Relaxed surfaces of Zn2Sc2O5 (R3m)

Miller indices refer to the conventional cell with roughly a = 3.4 Å, c = 34.6 Å. A slab's termination, or an adsorbate's site, needn't be the most stable one. Unless it was free, the lattice is the bulk crystal's, which may come from another functional.

A (11-20) slab (35 O, 14 Sc and 14 Zn atoms), relaxed in r2SCAN:
63
Lattice="5.7874 0 0 1.9291 11.3549 0 0 0 24.9241" pbc="T T F"
Sc 3.972 2.739 7.194
O 5.863 2.754 7.225
O 3.808 4.783 7.42
O 3.844 0.694 7.474
O 5.607 7.441 7.692
O 2.114 9.45 7.715
Zn 5.476 5.562 7.823
Zn 7.441 11.268 7.829
Sc 3.867 8.463 7.882
Sc 0.997 2.758 8.921
O 2.983 2.757 8.97
Zn 2.873 0.126 9.114
O 0.953 4.9 9.126
Zn 2.879 5.372 9.072
Sc 6.766 8.381 9.148
O 0.957 0.65 9.163
O 2.91 7.373 9.234
O 4.844 9.485 9.264
Sc 3.895 2.753 10.713
O 5.855 2.786 10.716
Zn 0.015 0.017 10.837
O 3.882 0.634 10.795
O 3.864 4.885 10.772
Zn 5.793 5.453 10.832
O 5.793 7.421 10.837
O 1.955 9.408 10.844
Sc 3.875 8.407 10.907
Zn 2.927 0.056 12.462
O 0.995 0.636 12.462
Sc 0.99 2.75 12.462
O 2.955 2.773 12.462
O 0.988 4.883 12.462
Zn 2.921 5.418 12.462
O 2.916 7.399 12.462
Sc 6.772 8.406 12.462
O 4.834 9.432 12.462
Sc 3.875 8.407 14.017
Zn 0.015 0.017 14.087
O 3.882 0.634 14.129
Zn 5.793 5.453 14.092
O 5.793 7.421 14.087
O 1.955 9.408 14.08
Sc 3.895 2.753 14.211
O 5.855 2.786 14.208
O 3.864 4.885 14.152
O 2.91 7.373 15.69
O 4.844 9.485 15.66
Zn 2.873 0.126 15.81
O 0.957 0.65 15.761
O 0.953 4.9 15.798
Sc 6.766 8.381 15.776
Zn 2.879 5.372 15.852
Sc 0.997 2.758 16.003
O 2.983 2.757 15.954
Sc 3.867 8.463 17.042
Zn 5.476 5.562 17.101
Zn 7.441 11.268 17.095
O 5.607 7.441 17.232
O 2.114 9.45 17.21
O 3.844 0.694 17.45
O 3.808 4.783 17.504
Sc 3.972 2.739 17.73
O 5.863 2.754 17.699

A (01-18) slab (25 O, 10 Sc and 10 Zn atoms), relaxed in r2SCAN with the first 16 atoms held:
45
Lattice="3.3414 0 0 0 13.7287 0 0 0 26.7052" pbc="T T F"
O 0 2.363 11.589
Sc 1.671 0.995 11.826
O 1.671 7.881 11.841
O 0 13.374 12.075
O 1.671 5.033 12.237
O 0 10.18 12.237
Zn 0 3.977 12.686
Sc 1.671 6.788 13.43
Zn 1.671 10.131 13.37
O 1.671 0.736 13.983
O 0 6.255 14.234
Sc 0 13.098 14.219
O 1.671 11.748 14.468
O 0 3.406 14.631
O 1.671 8.553 14.63
Zn 1.671 2.351 15.08
O 1.671 8.691 7.466
Zn 0 7.977 8.028
O 0 12.106 7.955
Sc 1.671 10.573 8.393
Zn 1.671 13.188 8.703
O 1.671 3.841 9.42
O 0 9.676 9.373
O 1.671 1.174 9.625
Sc 0 2.677 9.602
O 0 6.728 9.709
Zn 1.671 5.669 10.134
O 1.671 11.795 10.111
Sc 0 8.513 10.928
Zn 0 11.708 11.005
Zn 0 8.607 15.616
Sc 0 5.148 15.917
O 0 12.936 16.34
Sc 1.671 11.562 16.586
O 0 10.216 16.742
O 1.671 4.655 16.875
O 0 7.027 16.962
O 1.671 1.776 17.091
Zn 0 0.843 17.182
Zn 1.671 7.479 17.842
Sc 1.671 3.347 18.447
O 1.671 11.436 18.587
Sc 0 10.15 18.782
O 1.671 8.866 19.052
O 0 3.226 19.325

A (0 1 -1 14) slab (30 O, 12 Sc and 12 Zn atoms), relaxed in r2SCAN with the first 18 atoms held:
54
Lattice="3.3414 0 0 0 17.6434 0 0 0 25.2892" pbc="T T F"
O 0 6.023 11.175
Sc 1.671 2.434 11.403
O 0 16.497 11.641
Zn 1.671 15.359 11.787
O 0 9.141 11.886
O 0 1.703 12.032
Sc 1.671 10.508 12.012
O 0 11.888 12.155
Zn 1.671 5.669 12.252
O 1.671 3.808 13.037
Sc 0 0.219 13.265
O 1.671 14.282 13.503
Zn 0 13.144 13.649
O 1.671 6.927 13.748
Sc 0 8.293 13.875
O 1.671 17.132 13.895
O 1.671 9.674 14.018
Zn 0 3.454 14.115
O 0 9.107 7.628
Sc 1.671 7.538 7.759
O 0 3.148 8.043
O 0 6.305 7.963
O 0 13.426 8.297
Zn 1.671 2.345 8.37
Zn 1.671 9.985 8.55
Sc 1.671 14.753 8.532
O 0 16.017 8.612
Sc 0 4.784 9.312
O 1.671 8.135 9.587
O 1.671 0.994 9.809
Zn 0 17.491 9.806
O 1.671 11.22 9.977
O 1.671 3.978 10.104
Sc 0 12.631 10.083
O 1.671 13.97 10.436
Zn 0 7.818 10.515
O 0 1.603 14.911
Sc 1.671 15.531 15.07
Zn 1.671 10.996 15.399
O 0 12.157 15.383
O 0 4.879 15.498
Sc 1.671 6.237 15.791
O 0 7.679 15.897
Zn 1.671 1.587 16.009
O 0 15.036 16.023
O 1.671 17.241 16.825
Zn 0 9.221 17.018
O 1.671 10.149 17.167
Sc 0 13.195 17.167
Zn 0 16.739 17.294
O 1.671 2.871 17.365
Sc 0 4.181 17.408
O 1.671 5.47 17.619
O 1.671 13.613 17.973

A (01-12) slab (20 O, 8 Sc and 8 Zn atoms), relaxed in r2SCAN with the first 16 atoms held:
36
Lattice="3.3414 0 0 0 11.5176 0 0 0 25.5497" pbc="T T F"
Sc 1.671 1.905 10.658
O 0 8.632 10.823
O 1.671 4.009 11.016
Zn 0 10.557 11.15
O 0 1.754 11.611
Sc 1.671 7.487 11.607
Zn 0 4.436 12.067
O 0 6.363 12.394
O 0 10.845 13.156
Sc 0 1.42 13.511
O 1.671 8.148 13.676
O 0 3.525 13.869
Zn 1.671 10.072 14.003
O 1.671 1.27 14.464
Sc 0 7.002 14.459
Zn 1.671 3.952 14.92
O 0 0.377 7.564
Sc 0 2.378 7.736
O 0 4.37 8.143
O 1.671 9.057 8.245
Zn 1.671 11.018 8.186
O 1.671 2.248 8.732
Sc 0 8.072 8.902
Zn 1.671 4.875 9.097
O 1.671 6.784 9.654
O 1.671 11.325 10.392
O 1.671 5.891 15.281
O 1.671 10.371 16.002
Sc 1.671 0.943 16.545
Zn 0 9.652 16.488
O 0 7.752 16.572
O 1.671 3.111 16.744
Sc 1.671 6.464 17.185
O 0 0.774 17.479
Zn 0 3.657 17.463
O 0 5.495 17.922
